Relaxed surfaces of CsGeI3 (Pm-3m)

Miller indices refer to the conventional cell with roughly a = 6.0 Å. A slab's termination, or an adsorbate's site, needn't be the most stable one. Unless it was free, the lattice is the bulk crystal's, which may come from another functional.

A (210) slab (12 Cs, 12 Ge and 36 I atoms), relaxed in r2SCAN with the first 24 atoms held:
60
Lattice="11.8816 0 0 0 13.2841 0 0 0 32.3209" pbc="T T F"
Cs 0 2.657 13.504
Cs 5.941 2.657 13.504
I 2.97 9.299 13.504
I 8.911 9.299 13.504
I 2.97 0 14.832
I 8.911 0 14.832
I 0 6.642 14.832
Ge 2.97 6.642 14.832
I 5.941 6.642 14.832
Ge 8.911 6.642 14.832
I 2.97 3.985 16.16
I 8.911 3.985 16.16
Cs 0 10.627 16.16
Cs 5.941 10.627 16.16
I 0 1.328 17.489
Ge 2.97 1.328 17.489
I 5.941 1.328 17.489
Ge 8.911 1.328 17.489
I 2.97 7.97 17.489
I 8.911 7.97 17.489
Cs 0 5.314 18.817
Cs 5.941 5.314 18.817
I 2.97 11.956 18.817
I 8.911 11.956 18.817
I 2.967 6.908 8.17
Cs 11.794 0.08 8.61
I 0.096 4.11 8.758
Ge 2.766 4.467 9.261
I 2.674 10.748 9.286
I 8.938 10.353 9.439
Ge 8.727 3.944 9.601
I 6.047 4.13 9.587
I 2.896 1.334 10.7
I 8.959 1.514 10.808
Cs 5.699 8.022 10.953
Cs 0.175 8.134 10.973
Ge 2.769 12.051 11.701
I 9.149 5.472 11.827
Ge 8.686 11.61 11.874
I 2.731 5.247 11.95
I 5.997 11.84 12.026
I 0.039 12.041 12.199
I 5.98 9.214 20.121
I 0.056 9.415 20.295
I 8.672 2.723 20.371
Ge 2.745 9.645 20.447
I 3.208 2.498 20.493
Ge 8.71 9.204 20.62
Cs 6.116 13.121 21.348
Cs 11.64 13.233 21.368
I 3.018 6.456 21.513
I 8.837 6.636 21.621
I 0.106 3.841 22.733
Ge 2.787 4.026 22.72
I 2.997 10.901 22.881
I 8.615 10.507 23.035
Ge 8.707 3.503 23.06
I 6.037 3.86 23.563
Cs 5.854 7.891 23.711
I 8.907 1.063 24.151

A (210) slab (6 Cs, 6 Ge and 18 I atoms), relaxed in r2SCAN with the first 10 atoms held:
30
Lattice="5.9408 0 0 0 13.2841 0 0 0 30.9925" pbc="T T F"
I 2.97 0 13.504
I 0 6.642 13.504
Ge 2.97 6.642 13.504
I 2.97 3.985 14.832
Cs 0 10.627 14.832
I 0 1.328 16.16
Ge 2.97 1.328 16.16
I 2.97 7.97 16.16
Cs 0 5.314 17.489
I 2.97 11.956 17.489
I 0 4.335 7.872
I 2.97 10.094 8.103
Ge 2.97 3.908 8.295
I 2.97 1.469 9.364
Cs 0 7.97 9.696
Ge 2.97 11.511 10.376
I 2.97 5.356 10.652
I 0 11.869 10.686
Cs 0 2.447 12.074
I 2.97 9.337 12.186
I 0 9.329 18.812
I 2.97 2.7 19.036
Ge 2.97 9.235 19.159
Cs 0 13.247 20.01
I 2.97 6.61 20.174
Ge 2.97 3.434 21.69
I 2.97 10.395 21.707
I 0 3.956 21.926
Cs 0 7.836 22.28
I 2.97 0.999 22.764

A (110) slab (4 Cs, 4 Ge and 12 I atoms), relaxed in r2SCAN with the first 12 atoms held:
20
Lattice="5.9408 0 0 0 8.4016 0 0 0 33.1831" pbc="T T F"
I 2.97 2.1 12.391
I 2.97 6.301 12.391
Cs 0 0 14.491
I 0 4.201 14.491
Ge 2.97 4.201 14.491
I 2.97 2.1 16.592
I 2.97 6.301 16.592
I 0 0 18.692
Ge 2.97 0 18.692
Cs 0 4.201 18.692
I 2.97 2.1 20.792
I 2.97 6.301 20.792
I 2.97 5.558 8.345
Ge 2.97 7.675 9.989
I 0 8.247 10.001
Cs 0 4.015 10.556
Cs 0 8.215 22.627
Ge 2.97 3.474 23.194
I 0 4.046 23.182
I 2.97 1.357 24.838

A (211) slab (6 Cs, 6 Ge and 18 I atoms), relaxed in r2SCAN with the first 12 atoms held:
30
Lattice="8.4016 0 0 0 10.2898 0 0 0 30.932" pbc="T T F"
I 2.1 3.43 13.041
I 6.301 3.43 13.041
Ge 0 1.715 14.253
Cs 0 6.86 14.253
I 4.201 6.86 14.253
I 2.1 0 15.466
I 6.301 0 15.466
I 0 3.43 16.679
Cs 4.201 3.43 16.679
Ge 4.201 8.575 16.679
I 2.1 6.86 17.891
I 6.301 6.86 17.891
I 6.223 0.191 8.182
I 3.865 3.248 9.321
Ge 7.98 8.777 9.263
Cs 8.148 3.481 9.689
I 1.994 6.699 10.444
I 6.255 7.006 10.391
Ge 3.851 4.966 11.425
I 0.148 10.234 11.557
Cs 4.293 10.266 11.924
Cs 0.093 0.023 19.008
I 4.349 0.055 19.375
Ge 8.052 5.324 19.507
I 2.054 3.284 20.541
I 6.194 3.59 20.488
Cs 3.947 6.809 21.243
I 8.066 7.042 21.611
Ge 3.78 1.513 21.669
I 2.022 10.098 22.75

A (100) slab (6 Cs, 6 Ge and 18 I atoms), relaxed in r2SCAN with the first 16 atoms held:
30
Lattice="5.9408 0 0 0 11.8816 0 0 0 34.2024" pbc="T T F"
I 2.97 0 14.131
I 0 2.97 14.131
Ge 2.97 2.97 14.131
I 2.97 5.941 14.131
I 0 8.911 14.131
Ge 2.97 8.911 14.131
Cs 0 0 17.101
I 2.97 2.97 17.101
Cs 0 5.941 17.101
I 2.97 8.911 17.101
I 2.97 0 20.072
I 0 2.97 20.072
Ge 2.97 2.97 20.072
I 2.97 5.941 20.072
I 0 8.911 20.072
Ge 2.97 8.911 20.072
I 0 2.685 8.193
Ge 2.97 3.229 8.328
I 2.97 5.872 8.394
I 2.97 2.73 11.063
Cs 0 5.898 11.206
I 2.97 8.966 11.261
Cs 0 11.83 11.382
Cs 0 5.889 22.82
I 2.97 3.025 22.942
Cs 0 11.839 22.996
I 2.97 8.671 23.139
I 2.97 11.813 25.809
Ge 2.97 9.17 25.874
I 0 8.626 26.009
